Relaxed structures from a DFT study of CH3CCH3 adsorbed on Si-terminated NiSi2(111)

They can include metastable forms and reference structures, such as a clean host or a free molecule. Learned potentials proposed many of the starting structures, and made any amorphous part.

A slab (C3H6Ni36Si72), relaxed in rev-vdW-DF2 with the first 54 atoms held:
117
Lattice="11.5344 0 0 -5.7672 9.9891 0 0 0 27.5" pbc="T T F"
Si 0 2.22 6
Si 3.845 2.22 6
Si 7.69 2.22 6
Si -1.922 5.55 6
Si 1.922 5.55 6
Si 5.767 5.55 6
Si -3.845 8.879 6
Si 0 8.879 6
Si 3.845 8.879 6
Ni 1.922 1.11 6.785
Ni 5.767 1.11 6.785
Ni 9.612 1.11 6.785
Ni 0 4.44 6.785
Ni 3.845 4.44 6.785
Ni 7.69 4.44 6.785
Ni -1.922 7.769 6.785
Ni 1.922 7.769 6.785
Ni 5.767 7.769 6.785
Si 0 0 7.57
Si 3.845 0 7.57
Si 7.69 0 7.57
Si -1.922 3.33 7.57
Si 1.922 3.33 7.57
Si 5.767 3.33 7.57
Si -3.845 6.659 7.57
Si 0 6.659 7.57
Si 3.845 6.659 7.57
Si 1.922 1.11 9.139
Si 5.767 1.11 9.139
Si 9.612 1.11 9.139
Si 0 4.44 9.139
Si 3.845 4.44 9.139
Si 7.69 4.44 9.139
Si -1.922 7.769 9.139
Si 1.922 7.769 9.139
Si 5.767 7.769 9.139
Ni 0 0 9.924
Ni 3.845 0 9.924
Ni 7.69 0 9.924
Ni -1.922 3.33 9.924
Ni 1.922 3.33 9.924
Ni 5.767 3.33 9.924
Ni -3.845 6.659 9.924
Ni 0 6.659 9.924
Ni 3.845 6.659 9.924
Si 0 2.22 10.709
Si 3.845 2.22 10.709
Si 7.69 2.22 10.709
Si -1.922 5.55 10.709
Si 1.922 5.55 10.709
Si 5.767 5.55 10.709
Si -3.845 8.879 10.709
Si 0 8.879 10.709
Si 3.845 8.879 10.709
Si -1.889 3.312 12.265
Si 1.957 3.323 12.277
Si 5.799 3.312 12.269
Si -3.813 6.643 12.265
Si 0.038 6.646 12.278
Si 3.872 6.645 12.275
Si -5.744 9.967 12.275
Si -1.879 9.968 12.278
Si 1.956 9.965 12.276
Ni -1.895 5.527 13.044
Ni 0.037 2.204 13.051
Ni 3.88 2.202 13.057
Ni 7.728 2.204 13.05
Ni 1.958 5.546 13.089
Ni 5.804 5.533 13.052
Ni -3.809 8.861 13.051
Ni 0.05 8.854 13.09
Ni 3.868 8.853 13.088
Si 1.958 1.091 13.84
Si 5.809 1.092 13.849
Si 9.651 1.095 13.842
Si 0.035 4.423 13.836
Si 3.885 4.423 13.847
Si 7.721 4.417 13.842
Si -1.885 7.747 13.836
Si 5.808 7.75 13.843
Si 1.963 7.75 13.958
Si 0.063 2.207 15.427
Si 3.9 2.193 15.434
Si 7.746 2.191 15.424
Si -1.919 5.493 15.411
Si 5.823 5.526 15.424
Si -3.775 8.852 15.428
Si 1.972 5.545 15.482
Si 0.074 8.838 15.485
Si 3.886 8.846 15.473
Ni 1.981 1.085 16.142
Ni 5.825 1.081 16.146
Ni 9.682 1.098 16.14
Ni 0.04 4.428 16.129
Ni 3.9 4.418 16.143
Ni -1.861 7.72 16.129
Ni 5.841 7.748 16.142
Ni 7.715 4.395 16.156
Ni 1.989 7.747 16.349
Si 7.772 0.033 16.908
Si -1.865 3.324 16.884
Si 1.963 3.297 16.889
Si 5.805 3.295 16.866
Si -3.772 6.626 16.887
Si -0.012 6.592 16.949
Si 3.964 6.627 16.904
Si -5.702 9.97 16.862
Si -1.882 9.951 16.891
C 0.993 7.176 18.365
H -0.07 9.084 18.65
H 2.114 5.301 18.652
C 1.764 6.184 19.205
C 0.518 8.339 19.204
H 2.638 6.656 19.684
H 1.363 8.859 19.686
H 1.108 5.817 20.018
H -0.13 7.954 20.015

A slab (C3H6Ni36Si72), relaxed in rev-vdW-DF2 with the first 54 atoms held:
117
Lattice="11.5344 0 0 -5.7672 9.9891 0 0 0 27.5" pbc="T T F"
Si 0 2.22 6
Si 3.845 2.22 6
Si 7.69 2.22 6
Si -1.922 5.55 6
Si 1.922 5.55 6
Si 5.767 5.55 6
Si -3.845 8.879 6
Si 0 8.879 6
Si 3.845 8.879 6
Ni 1.922 1.11 6.785
Ni 5.767 1.11 6.785
Ni 9.612 1.11 6.785
Ni 0 4.44 6.785
Ni 3.845 4.44 6.785
Ni 7.69 4.44 6.785
Ni -1.922 7.769 6.785
Ni 1.922 7.769 6.785
Ni 5.767 7.769 6.785
Si 0 0 7.57
Si 3.845 0 7.57
Si 7.69 0 7.57
Si -1.922 3.33 7.57
Si 1.922 3.33 7.57
Si 5.767 3.33 7.57
Si -3.845 6.659 7.57
Si 0 6.659 7.57
Si 3.845 6.659 7.57
Si 1.922 1.11 9.139
Si 5.767 1.11 9.139
Si 9.612 1.11 9.139
Si 0 4.44 9.139
Si 3.845 4.44 9.139
Si 7.69 4.44 9.139
Si -1.922 7.769 9.139
Si 1.922 7.769 9.139
Si 5.767 7.769 9.139
Ni 0 0 9.924
Ni 3.845 0 9.924
Ni 7.69 0 9.924
Ni -1.922 3.33 9.924
Ni 1.922 3.33 9.924
Ni 5.767 3.33 9.924
Ni -3.845 6.659 9.924
Ni 0 6.659 9.924
Ni 3.845 6.659 9.924
Si 0 2.22 10.709
Si 3.845 2.22 10.709
Si 7.69 2.22 10.709
Si -1.922 5.55 10.709
Si 1.922 5.55 10.709
Si 5.767 5.55 10.709
Si -3.845 8.879 10.709
Si 0 8.879 10.709
Si 3.845 8.879 10.709
Si -1.885 3.313 12.276
Si 1.949 3.314 12.275
Si 5.799 3.311 12.269
Si -3.804 6.632 12.278
Si 0.031 6.633 12.278
Si 3.868 6.632 12.277
Si -5.737 9.98 12.275
Si -1.892 9.97 12.265
Si 1.955 9.969 12.265
Ni 0.033 8.867 13.044
Ni 0.034 2.214 13.089
Ni 3.878 2.196 13.052
Ni 7.723 2.195 13.051
Ni -1.875 5.519 13.09
Ni 1.943 5.52 13.09
Ni 5.801 5.528 13.057
Ni -3.811 8.857 13.051
Ni 3.877 8.856 13.05
Si 1.96 1.085 13.843
Si 5.802 1.095 13.842
Si 9.645 1.084 13.842
Si 3.879 4.414 13.848
Si 7.727 4.412 13.849
Si -1.885 7.749 13.835
Si 1.955 7.748 13.835
Si 5.802 7.748 13.84
Si 0.037 4.415 13.959
Si 3.893 2.184 15.424
Si 7.743 2.186 15.424
Si 5.818 5.516 15.434
Si -3.787 8.832 15.428
Si 3.888 8.832 15.427
Si 0.05 8.905 15.411
Si 0.049 2.202 15.474
Si -1.849 5.507 15.485
Si 1.951 5.509 15.483
Ni 1.978 1.057 16.142
Ni 9.657 1.056 16.14
Ni 3.891 4.403 16.143
Ni 7.744 4.405 16.146
Ni -1.849 7.741 16.128
Ni 1.952 7.741 16.129
Ni 5.818 7.732 16.142
Ni 5.819 1.11 16.156
Ni 0.052 4.393 16.352
Si 2.011 3.243 16.905
Si 9.625 3.243 16.91
Si 5.817 3.315 16.866
Si -3.792 6.644 16.89
Si 3.893 6.641 16.89
Si 0.053 6.706 16.949
Si -5.718 9.943 16.862
Si -1.857 9.943 16.886
Si 1.956 9.943 16.884
C 0.048 5.545 18.367
H -2.137 5.51 18.648
H 2.232 5.511 18.656
C -1.198 5.379 19.205
C 1.291 5.374 19.208
H -1.225 4.391 19.696
H 1.317 4.381 19.69
H -1.191 6.139 20.01
H 1.28 6.126 20.021
